Relaxed crystal structures

PtInSi2 (P4/nmm), relaxed in r2SCAN:
{"group": "P4/nmm", "origin": 2, "cell": {"a": 3.871, "c": 9.321}, "sites": [["Pt", "2c", 0.25, 0.25, 0.2183], ["In", "2c", 0.25, 0.25, 0.9113], ["Si", "4f", 0.75, 0.25, 0.3757]]}

PtInSi2 (Cmce), relaxed in r2SCAN:
{"group": "Cmce", "cell": {"a": 15.159, "b": 6.276, "c": 6.199}, "sites": [["Pt", "8d", 0.1644, 0, 0], ["In", "8f", 0, 0.0173, 0.2456], ["Si", "16g", 0.1797, 0.363, 0.1302]]}

PtInSi2 (P2/m), relaxed in r2SCAN:
{"group": "P2/m", "cell": {"a": 5.494, "b": 3.724, "c": 76.371, "beta": 92.72}, "sites": [["Si", "2m", 0.131, 0, 0.0126], ["Si", "2n", 0.3856, 0.5, 0.0127], ["Si", "2n", 0.6477, 0.5, 0.038], ["Si", "2m", 0.9023, 0, 0.0379], ["Si", "2m", 0.164, 0, 0.0632], ["Si", "2n", 0.4188, 0.5, 0.0633], ["Si", "2n", 0.6815, 0.5, 0.0887], ["Si", "2m", 0.9353, 0, 0.0884], ["Si", "2m", 0.1928, 0, 0.1139], ["Si", "2n", 0.4458, 0.5, 0.1136], ["Si", "2n", 0.6794, 0.5, 0.1402], ["Si", "2m", 0.9515, 0, 0.1384], ["Pt", "2n", 0.0358, 0.5, 0.1609], ["Pt", "2n", 0.5377, 0.5, 0.1685], ["Si", "2m", 0.2658, 0, 0.1725], ["Si", "2n", -0.1286, 0.5, 0.1898], ["Pt", "2m", 0.5295, 0, 0.1991], ["Pt", "2m", 0.0341, 0, 0.2078], ["Si", "2n", 0.3633, 0.5, 0.2151], ["Si", "2m", 0.7339, 0, 0.2291], ["Pt", "2n", 0.0705, 0.5, 0.2379], ["Pt", "2n", 0.5754, 0.5, 0.2461], ["Si", "2m", 0.2552, 0, 0.2545], ["Si", "2n", -0.0973, 0.5, 0.2683], ["Pt", "2m", 0.5829, 0, 0.2765], ["Pt", "2m", 0.0897, 0, 0.2845], ["Si", "2n", 0.4213, 0.5, 0.294], ["Si", "2m", 0.8186, 0, 0.3087], ["Pt", "2n", 0.1151, 0.5, 0.3153], ["Pt", "2n", 0.6264, 0.5, 0.3225], ["In", "2m", 0.3385, 0, 0.3393], ["In", "2n", -0.0979, 0.5, 0.3527], ["In", "2m", 0.8178, 0, 0.3857], ["In", "2n", 0.3655, 0.5, 0.3754], ["In", "2m", 0.2858, 0, 0.4094], ["In", "2n", 0.7546, 0.5, 0.4197], ["In", "2m", 0.7464, 0, 0.4543], ["In", "2n", 0.249, 0.5, 0.4427], ["In", "2m", 0.2525, 0, 0.4772], ["In", "2n", 0.7471, 0.5, 0.4885]]}

PtInSi2 (P1), relaxed in r2SCAN:
{"group": "P1", "cell": {"a": 6.557, "b": 6.271, "c": 38.428, "alpha": 90.17, "beta": 89.02, "gamma": 90.36}, "sites": [["Si", "1a", 0.698, 0.917, 0.9945], ["Si", "1a", 0.3476, -0.0417, -0.0012], ["Pt", "1a", 0.9158, 0.1512, 0.0231], ["Pt", "1a", 0.3614, 0.581, 0.0145], ["Si", "1a", 0.0044, 0.5099, 0.0098], ["Si", "1a", 0.6175, 0.3328, 0.0374], ["Pt", "1a", 0.2868, 0.1727, 0.0508], ["Pt", "1a", 0.7679, 0.7044, 0.0472], ["Si", "1a", 0.3941, 0.8139, 0.0656], ["Si", "1a", -0.0046, -0.0348, 0.0757], ["Pt", "1a", 0.6113, 0.0982, 0.094], ["Pt", "1a", 0.1109, 0.5984, 0.091], ["Si", "1a", 0.7474, 0.4742, 0.1017], ["Si", "1a", 0.3345, 0.3221, 0.114], ["Pt", "1a", 0.9707, 0.1957, 0.1267], ["Pt", "1a", 0.4657, 0.7012, 0.1272], ["Si", "1a", 0.0978, 0.8185, 0.1441], ["Si", "1a", 0.6953, -0.0308, 0.1565], ["Pt", "1a", 0.32, 0.0941, 0.1665], ["Pt", "1a", 0.815, 0.6005, 0.1622], ["Si", "1a", 0.448, 0.4682, 0.1787], ["Si", "1a", 0.0363, 0.3254, 0.1871], ["Pt", "1a", 0.6869, 0.2267, 0.2041], ["Pt", "1a", 0.1733, 0.674, 0.204], ["In", "1a", 0.4084, -0.0289, 0.2437], ["In", "1a", 0.9253, -0.0378, 0.2448], ["In", "1a", 0.4249, 0.47, 0.2525], ["In", "1a", 0.9088, 0.4759, 0.2535], ["Pt", "1a", 0.1615, 0.223, 0.291], ["Pt", "1a", 0.6574, 0.741, 0.2906], ["In", "1a", 0.4069, -0.0167, 0.3322], ["In", "1a", 0.9037, -0.0149, 0.3322], ["In", "1a", 0.4037, 0.4843, 0.3335], ["In", "1a", 0.9059, 0.4836, 0.3334], ["Pt", "1a", 0.6502, 0.2363, 0.3744], ["Pt", "1a", 0.1503, 0.7367, 0.3744], ["In", "1a", 0.3964, -0.0128, 0.4159], ["In", "1a", 0.8951, -0.0135, 0.4155], ["In", "1a", 0.3963, 0.487, 0.416], ["In", "1a", 0.8951, 0.488, 0.4162], ["Pt", "1a", 0.1409, 0.238, 0.457], ["Pt", "1a", 0.6412, 0.7382, 0.4576], ["In", "1a", 0.3853, -0.0112, 0.4991], ["In", "1a", 0.8879, -0.0108, 0.4996], ["In", "1a", 0.3853, 0.4896, 0.4995], ["In", "1a", 0.888, 0.4888, 0.4994], ["Pt", "1a", 0.6323, 0.2403, 0.541], ["Pt", "1a", 0.1324, 0.7391, 0.5414], ["In", "1a", 0.385, 0.9899, 0.5822], ["In", "1a", 0.8618, 0.9791, 0.5824], ["In", "1a", 0.3849, 0.4911, 0.5824], ["In", "1a", 0.8609, 0.5027, 0.5831], ["Si", "1a", 0.9547, 0.056, 0.6477], ["Si", "1a", 0.9553, 0.4277, 0.6483], ["Si", "1a", 0.2878, 0.5555, 0.6483], ["Si", "1a", 0.2862, 0.9292, 0.6479], ["Si", "1a", 0.449, 0.0568, 0.6971], ["Si", "1a", 0.4501, 0.4295, 0.6977], ["Si", "1a", 0.7834, 0.5567, 0.6976], ["Si", "1a", 0.7807, 0.929, 0.6968], ["Si", "1a", 0.9418, 0.0566, 0.7467], ["Si", "1a", 0.9446, 0.431, 0.7477], ["Si", "1a", 0.2806, 0.5565, 0.748], ["Si", "1a", 0.2763, 0.9308, 0.7469], ["Si", "1a", 0.4352, 0.0573, 0.7969], ["Si", "1a", 0.4409, 0.4319, 0.7983], ["Si", "1a", 0.7775, 0.557, 0.7983], ["Si", "1a", 0.7697, 0.9313, 0.7966], ["Si", "1a", 0.9274, 0.0579, 0.8467], ["Si", "1a", 0.9395, 0.4323, 0.8486], ["Si", "1a", 0.2759, 0.5568, 0.8492], ["Si", "1a", 0.2614, 0.931, 0.8465], ["Si", "1a", 0.4169, 0.0592, 0.8964], ["Si", "1a", 0.4411, 0.4309, 0.8994], ["Si", "1a", 0.775, 0.5577, 0.8994], ["Si", "1a", 0.7482, 0.9294, 0.8956], ["Si", "1a", 0.8968, 0.0502, 0.9465], ["Si", "1a", 0.9428, 0.4293, 0.9493], ["Si", "1a", 0.2845, 0.5488, 0.9514], ["Si", "1a", 0.2256, 0.9182, 0.9431]]}

PtInSi2 (P21/c), relaxed in r2SCAN:
{"group": "P2_1/c", "cell": {"a": 7.791, "b": 6.259, "c": 6.212, "beta": 105.29}, "sites": [["Pt", "4e", 0.3269, 0.003, 0.1897], ["In", "4e", 0.0264, 0.1339, 0.7925], ["Si", "4e", 0.3643, 0.3719, 0.0692], ["Si", "4e", 0.3521, 0.6355, 0.3335]]}

PtInSi2 (P-1), relaxed in r2SCAN:
{"group": "P-1", "cell": {"a": 6.222, "b": 6.237, "c": 8.097, "alpha": 84.5, "beta": 74.95, "gamma": 90.97}, "sites": [["Pt", "2i", 0.5613, 0.2694, 0.3278], ["Pt", "2i", 0.0629, 0.7741, 0.336], ["Si", "2i", 0.6872, 0.6316, 0.3517], ["Si", "2i", 0.4275, 0.8946, 0.3672], ["Si", "2i", 0.9127, 0.1332, 0.3646], ["Si", "2i", 0.1824, 0.4078, 0.3703], ["In", "2i", 0.3084, 0.1564, 0.0812], ["In", "2i", 0.17, 0.6755, 0.0014]]}

PtInSi2 (P21/c), relaxed in r2SCAN:
{"group": "P2_1/c", "cell": {"a": 6.217, "b": 15.541, "c": 6.23, "beta": 91.01}, "sites": [["Pt", "4e", 0.6658, 0.1631, 0.319], ["Pt", "4e", 0.1696, 0.1677, 0.826], ["Si", "4e", 0.7991, 0.1738, 0.685], ["Si", "4e", 0.5451, 0.1853, 0.95], ["Si", "4e", 0.0275, 0.1849, 0.1887], ["Si", "4e", 0.2991, 0.1827, 0.464], ["In", "4e", 0.3301, 0.0412, 0.1699], ["In", "4e", 0.1698, 0.0007, 0.6811]]}

PtInSi (P4/nmm), relaxed in r2SCAN:
{"group": "P4/nmm", "origin": 2, "cell": {"a": 4.273, "c": 6.117}, "sites": [["Si", "2a", 0.75, 0.25, 0], ["In", "2b", 0.75, 0.25, 0.5], ["Pt", "2c", 0.25, 0.25, 0.1971]]}

PtInSi2 (P-1), relaxed in r2SCAN:
{"group": "P-1", "cell": {"a": 6.115, "b": 6.076, "c": 40.37, "alpha": 94.27, "beta": 90.17, "gamma": 89.93}, "sites": [["Si", "2i", 0.0827, 0.9464, 0.024], ["Si", "2i", 0.07, 0.5707, 0.0255], ["Si", "2i", 0.4347, 0.0747, 0.0254], ["Si", "2i", 0.4234, 0.4519, 0.0249], ["Si", "2i", 0.5904, 0.9832, 0.0753], ["Si", "2i", 0.5558, 0.6017, 0.0758], ["Si", "2i", 0.9552, 0.0744, 0.0752], ["Si", "2i", 0.9107, 0.4559, 0.0743], ["Si", "2i", 0.5897, 0.171, 0.1302], ["Si", "2i", 0.8938, 0.4695, 0.1325], ["Si", "2i", 0.0961, 0.9638, 0.1278], ["Si", "2i", 0.3844, 0.661, 0.1287], ["Pt", "2i", 0.2443, 0.3263, 0.1541], ["Pt", "2i", 0.7439, 0.8298, 0.1543], ["In", "2i", -0.0053, 0.1002, 0.1987], ["In", "2i", 0.4953, 0.1, 0.1994], ["In", "2i", -0.004, 0.6011, 0.2], ["In", "2i", 0.4953, 0.601, 0.1989], ["Pt", "2i", 0.246, 0.8743, 0.2453], ["Pt", "2i", 0.7455, 0.3732, 0.2454], ["Si", "2i", -0.004, 0.1385, 0.2749], ["Si", "2i", 0.4954, 0.1384, 0.2749], ["Si", "2i", -0.0037, 0.6394, 0.2749], ["Si", "2i", 0.4965, 0.638, 0.2749], ["Pt", "2i", 0.2464, 0.4036, 0.3042], ["Pt", "2i", 0.7464, 0.9029, 0.3042], ["In", "2i", -0.0028, 0.1758, 0.3498], ["In", "2i", 0.4973, 0.1759, 0.3498], ["In", "2i", -0.0028, 0.6758, 0.3499], ["In", "2i", 0.4971, 0.676, 0.3498], ["Pt", "2i", 0.2479, 0.9486, 0.3954], ["Pt", "2i", 0.7479, 0.4485, 0.3955], ["Si", "2i", -0.0016, 0.2132, 0.425], ["Si", "2i", 0.4984, 0.2131, 0.4249], ["Si", "2i", -0.0013, 0.7131, 0.4249], ["Si", "2i", 0.4983, 0.7131, 0.4249], ["Pt", "2i", 0.249, 0.4777, 0.4544], ["Pt", "2i", 0.749, 0.9776, 0.4543], ["In", "2i", 0, 0.25, 0.5], ["In", "2i", 0.4999, 0.25, 0.5]]}

PtInSi2 (P21/m), relaxed in r2SCAN:
{"group": "P2_1/m", "cell": {"a": 6.197, "b": 4.059, "c": 60.353, "beta": 90.53}, "sites": [["Si", "2e", 0.0612, 0.25, 0.0086], ["Si", "2e", 0.4407, 0.25, 0.0087], ["Si", "2e", 0.9432, 0.25, 0.0456], ["Si", "2e", 0.5642, 0.25, 0.0456], ["Si", "2e", 0.0668, 0.75, 0.0628], ["Si", "2e", 0.4459, 0.75, 0.063], ["Si", "2e", 0.946, 0.75, 0.0996], ["Si", "2e", 0.5643, 0.75, 0.1002], ["Si", "2e", 0.0706, 0.25, 0.1182], ["Si", "2e", 0.4606, 0.25, 0.1193], ["Pt", "2e", 0.6911, 0.25, 0.1531], ["Si", "2e", 0.4896, 0.75, 0.1574], ["In", "2e", 0.0207, 0.75, 0.1517], ["Pt", "2e", 0.2887, 0.75, 0.1909], ["Si", "2e", 0.5057, 0.25, 0.1906], ["In", "2e", -0.0266, 0.25, 0.1904], ["Pt", "2e", 0.6816, 0.25, 0.2272], ["Si", "2e", 0.4694, 0.75, 0.2282], ["In", "2e", -0.0063, 0.75, 0.2269], ["Pt", "2e", 0.2832, 0.75, 0.2638], ["Si", "2e", 0.4983, 0.25, 0.2635], ["In", "2e", -0.0288, 0.25, 0.2637], ["Pt", "2e", 0.682, 0.25, 0.3001], ["Si", "2e", 0.4693, 0.75, 0.3002], ["In", "2e", -0.0051, 0.75, 0.3], ["Pt", "2e", 0.2886, 0.75, 0.3365], ["Si", "2e", 0.5016, 0.25, 0.3364], ["In", "2e", -0.0247, 0.25, 0.3364], ["Pt", "2e", 0.688, 0.25, 0.3728], ["Si", "2e", 0.4752, 0.75, 0.3728], ["In", "2e", 0.001, 0.75, 0.3728], ["Pt", "2e", 0.2944, 0.75, 0.4091], ["Si", "2e", 0.5078, 0.25, 0.4091], ["In", "2e", -0.019, 0.25, 0.4091], ["Pt", "2e", 0.6936, 0.25, 0.4455], ["Si", "2e", 0.4804, 0.75, 0.4455], ["In", "2e", 0.0069, 0.75, 0.4454], ["Pt", "2e", 0.3003, 0.75, 0.4818], ["Si", "2e", 0.5134, 0.25, 0.4818], ["In", "2e", -0.013, 0.25, 0.4818]]}

PtInSi2 (P21/m), relaxed in r2SCAN:
{"group": "P2_1/m", "cell": {"a": 6.322, "b": 4.053, "c": 60.248, "beta": 90.16}, "sites": [["Si", "2e", 0.062, 0.75, 0.0086], ["Si", "2e", 0.4386, 0.75, 0.0088], ["Si", "2e", 0.9403, 0.75, 0.0453], ["Si", "2e", 0.5637, 0.75, 0.0459], ["Si", "2e", 0.0644, 0.25, 0.0623], ["Si", "2e", 0.4409, 0.25, 0.0636], ["Si", "2e", 0.9411, 0.25, 0.099], ["Si", "2e", 0.5665, 0.25, 0.1009], ["Si", "2e", 0.0702, 0.75, 0.1149], ["Si", "2e", 0.439, 0.75, 0.1182], ["Pt", "2e", 0.6765, 0.25, 0.1627], ["Si", "2e", 0.4896, 0.75, 0.158], ["In", "2e", -0.0215, 0.75, 0.1565], ["Pt", "2e", 0.2811, 0.75, 0.1928], ["Si", "2e", 0.4819, 0.25, 0.1958], ["In", "2e", 0.9842, 0.25, 0.1936], ["Pt", "2e", 0.6881, 0.25, 0.2294], ["Si", "2e", 0.472, 0.75, 0.2292], ["In", "2e", 0.9983, 0.75, 0.2298], ["Pt", "2e", 0.294, 0.75, 0.2655], ["Si", "2e", 0.5069, 0.25, 0.2658], ["In", "2e", 0.9808, 0.25, 0.2657], ["Pt", "2e", 0.6926, 0.25, 0.3019], ["Si", "2e", 0.4804, 0.75, 0.3015], ["In", "2e", 1.0056, 0.75, 0.3017], ["Pt", "2e", 0.2979, 0.75, 0.3377], ["Si", "2e", 0.5094, 0.25, 0.3378], ["In", "2e", 0.9849, 0.25, 0.3378], ["Pt", "2e", 0.6959, 0.25, 0.3738], ["Si", "2e", 0.4837, 0.75, 0.3738], ["In", "2e", 0.0084, 0.75, 0.3738], ["Pt", "2e", 0.2992, 0.75, 0.4099], ["Si", "2e", 0.5117, 0.25, 0.4099], ["In", "2e", 0.9867, 0.25, 0.4099], ["Pt", "2e", 0.6971, 0.25, 0.446], ["Si", "2e", 0.4851, 0.75, 0.4459], ["In", "2e", 0.0097, 0.75, 0.4459], ["Pt", "2e", 0.3012, 0.75, 0.482], ["Si", "2e", 0.5127, 0.25, 0.482], ["In", "2e", 0.9888, 0.25, 0.482]]}

PtInSi2 (P21/m), relaxed in r2SCAN:
{"group": "P2_1/m", "cell": {"a": 6.354, "b": 4.024, "c": 59.454, "beta": 89.05}, "sites": [["Si", "2e", 0.078, 0.75, 0.0067], ["Si", "2e", 0.5763, 0.25, 0.0065], ["Si", "2e", 0.0734, 0.75, 0.0466], ["Si", "2e", 0.5692, 0.25, 0.0459], ["Si", "2e", 0.2277, 0.25, 0.0604], ["Si", "2e", 0.7236, 0.75, 0.0586], ["Si", "2e", 0.2156, 0.25, 0.1005], ["Si", "2e", 0.7167, 0.75, 0.0977], ["Si", "2e", 0.378, 0.75, 0.1144], ["Si", "2e", 0.8604, 0.25, 0.1127], ["Pt", "2e", 0.7725, 0.25, 0.1525], ["Si", "2e", 0.5496, 0.75, 0.1525], ["In", "2e", 0.0762, 0.75, 0.1506], ["Pt", "2e", 0.3553, 0.75, 0.1888], ["Si", "2e", 0.5722, 0.25, 0.1883], ["In", "2e", 1.0431, 0.25, 0.1886], ["Pt", "2e", 0.7413, 0.25, 0.2259], ["Si", "2e", 0.5286, 0.75, 0.2254], ["In", "2e", 0.0565, 0.75, 0.2249], ["Pt", "2e", 0.3366, 0.75, 0.262], ["Si", "2e", 0.5499, 0.25, 0.2621], ["In", "2e", 1.0244, 0.25, 0.2619], ["Pt", "2e", 0.7295, 0.25, 0.2985], ["Si", "2e", 0.5155, 0.75, 0.2984], ["In", "2e", 0.044, 0.75, 0.2987], ["Pt", "2e", 0.3282, 0.75, 0.3352], ["Si", "2e", 0.5421, 0.25, 0.3353], ["In", "2e", 1.0132, 0.25, 0.3352], ["Pt", "2e", 0.72, 0.25, 0.3719], ["Si", "2e", 0.5051, 0.75, 0.3718], ["In", "2e", 0.0341, 0.75, 0.3718], ["Pt", "2e", 0.3161, 0.75, 0.4085], ["Si", "2e", 0.5303, 0.25, 0.4084], ["In", "2e", 1.0019, 0.25, 0.4085], ["Pt", "2e", 0.7067, 0.25, 0.4451], ["Si", "2e", 0.493, 0.75, 0.4451], ["In", "2e", 0.0215, 0.75, 0.4451], ["Pt", "2e", 0.3039, 0.75, 0.4817], ["Si", "2e", 0.5179, 0.25, 0.4817], ["In", "2e", 0.9899, 0.25, 0.4817]]}

PtInSi2 (P21/m), relaxed in r2SCAN:
{"group": "P2_1/m", "cell": {"a": 6.311, "b": 4.004, "c": 24.02, "beta": 92.92}, "sites": [["Pt", "2e", 0.1509, 0.25, 0.2714], ["Pt", "2e", 0.1908, 0.25, 0.4544], ["Pt", "2e", 0.2239, 0.25, 0.6361], ["Pt", "2e", 0.2771, 0.25, 0.8192], ["In", "2e", 0.4183, 0.25, 0.1768], ["In", "2e", 0.4589, 0.25, 0.3619], ["In", "2e", 0.4945, 0.25, 0.546], ["In", "2e", 0.5355, 0.25, 0.729], ["Si", "2e", 0.025, 0.25, 0.5452], ["Si", "2e", 0.0682, 0.25, 0.7295], ["Si", "2e", 0.1021, 0.25, 0.0883], ["Si", "2e", 0.3752, 0.25, 0.9185], ["Si", "2e", 0.739, 0.25, 0.945], ["Si", "2e", 0.7633, 0.25, 0.0428], ["Si", "2e", 0.9456, 0.25, 0.1813], ["Si", "2e", 0.9908, 0.25, 0.3628]]}
